Relaxed surfaces of Y2PtGe (P21/m)

Miller indices refer to the conventional cell with roughly a = 5.8 Å, b = 4.3 Å, c = 7.8 Å, beta = 110.3°. A slab's termination, or an adsorbate's site, needn't be the most stable one. Unless it was free, the lattice is the bulk crystal's, which may come from another functional.

A (100) slab (6 Ge, 6 Pt and 12 Y atoms), relaxed in r2SCAN:
24
Lattice="4.2962 0 0 0 7.8253 0 0 0 29.2497" pbc="T T F"
Y 1.074 6.965 7.742
Y 1.074 2.775 7.757
Ge 3.222 4.863 8.146
Pt 3.222 0.953 8.48
Pt 1.074 4.863 9.984
Ge 1.074 0.952 10.16
Y 3.222 3.032 10.718
Y 3.222 6.697 10.658
Y 1.074 1.113 13.145
Y 1.074 4.803 13.082
Ge 3.222 6.857 13.675
Pt 3.222 2.966 13.791
Pt 1.074 6.866 15.459
Ge 1.074 2.976 15.574
Y 3.222 0.895 16.104
Y 3.222 5.03 16.167
Y 1.074 6.8 18.532
Y 1.074 3.135 18.591
Ge 3.222 1.056 19.089
Pt 3.222 4.969 19.265
Pt 1.074 1.055 20.769
Ge 1.074 4.97 21.104
Y 3.222 2.868 21.508
Y 3.222 7.058 21.492

A (012) slab (8 Ge, 8 Pt and 16 Y atoms), relaxed in r2SCAN:
32
Lattice="5.7961 0 0 -2.7103 11.3013 0 0 0 24.6278" pbc="T T F"
Ge 4.387 4.673 7.715
Y -0.069 1.948 7.872
Y -1.577 7.633 7.939
Pt 3.029 10.302 7.882
Y 1.49 5.215 8.337
Ge 1.311 8.238 8.429
Pt 2.708 2.626 8.599
Y 0.033 11.042 8.568
Pt 3.022 7.091 10.425
Ge 4.459 1.474 10.478
Y 2.993 9.995 10.595
Y 4.276 4.478 10.688
Y 1.535 2.059 11.141
Y 0.065 7.807 11.249
Ge 1.366 5.074 11.337
Pt 0.08 10.713 11.396
Pt 3.006 3.855 13.232
Ge 1.719 9.494 13.291
Y 3.021 6.761 13.378
Y 4.261 1.207 13.487
Y -1.19 10.09 13.94
Y 0.093 4.573 14.033
Ge 1.337 1.792 14.15
Pt 0.064 7.476 14.203
Pt 3.088 0.64 16.029
Y 3.053 3.526 16.059
Ge 1.775 6.329 16.199
Y 1.596 9.353 16.291
Pt 0.057 4.266 16.746
Y -1.134 6.934 16.688
Y 0.069 1.319 16.755
Ge -1.301 9.895 16.912

A (11-2) slab (8 Ge, 8 Pt and 16 Y atoms), relaxed in r2SCAN:
32
Lattice="7.2147 0 0 -0.0793 9.0478 0 0 0 24.6786" pbc="T T F"
Ge 5.356 7.812 7.742
Y 4.011 1.454 7.912
Pt 1.747 3.322 7.874
Y 0.444 5.948 7.906
Y 4.024 5.195 8.366
Ge 6.291 3.243 8.479
Y 0.489 0.541 8.602
Pt 2.703 7.795 8.591
Pt 6.441 5.326 10.408
Ge 2.942 0.83 10.538
Y 1.48 3.496 10.578
Y 5.161 7.939 10.719
Y 1.514 7.193 11.125
Y 5.239 2.586 11.349
Pt 0.313 0.789 11.438
Ge 3.819 5.247 11.352
Pt 3.883 7.281 13.24
Ge 0.377 2.824 13.327
Y 6.171 5.484 13.329
Y 2.682 0.877 13.554
Y 6.25 0.131 13.96
Y 2.716 4.575 14.1
Ge 1.254 7.24 14.14
Pt 4.97 2.744 14.271
Pt 1.493 0.275 16.087
Y 3.707 7.529 16.077
Ge 5.12 4.827 16.199
Y 0.172 2.875 16.313
Y 3.753 2.122 16.773
Pt 2.449 4.748 16.804
Y 0.185 6.616 16.766
Ge 6.055 0.258 16.937

A (20-1) slab (8 Ge, 8 Pt and 16 Y atoms), relaxed in r2SCAN:
32
Lattice="4.2962 0 0 0 14.6867 0 0 0 27.2039" pbc="T T F"
Ge 3.222 6.014 7.869
Y 1.074 7.996 7.987
Y 3.222 3.453 9.302
Y 1.074 11.355 9.345
Pt 1.074 5.244 9.384
Pt 3.222 9.387 9.37
Ge 3.222 13.154 10.433
Y 3.222 6.75 10.733
Y 1.074 0.557 10.782
Ge 1.074 8.827 10.962
Pt 3.222 2.073 11.95
Y 1.074 4.044 12.138
Pt 1.074 12.479 12.132
Y 3.222 10.522 12.187
Y 3.222 13.959 13.404
Ge 3.222 5.721 13.548
Ge 1.074 1.4 13.656
Y 1.074 7.848 13.8
Y 1.074 11.286 15.017
Y 3.222 3.077 15.066
Pt 3.222 9.329 15.072
Pt 1.074 5.048 15.254
Ge 3.222 12.981 16.242
Y 3.222 6.564 16.422
Y 1.074 0.371 16.471
Ge 1.074 8.654 16.771
Pt 3.222 1.877 17.82
Pt 1.074 12.421 17.834
Y 1.074 3.668 17.902
Y 3.222 10.453 17.859
Y 3.222 13.812 19.217
Ge 1.074 1.107 19.335
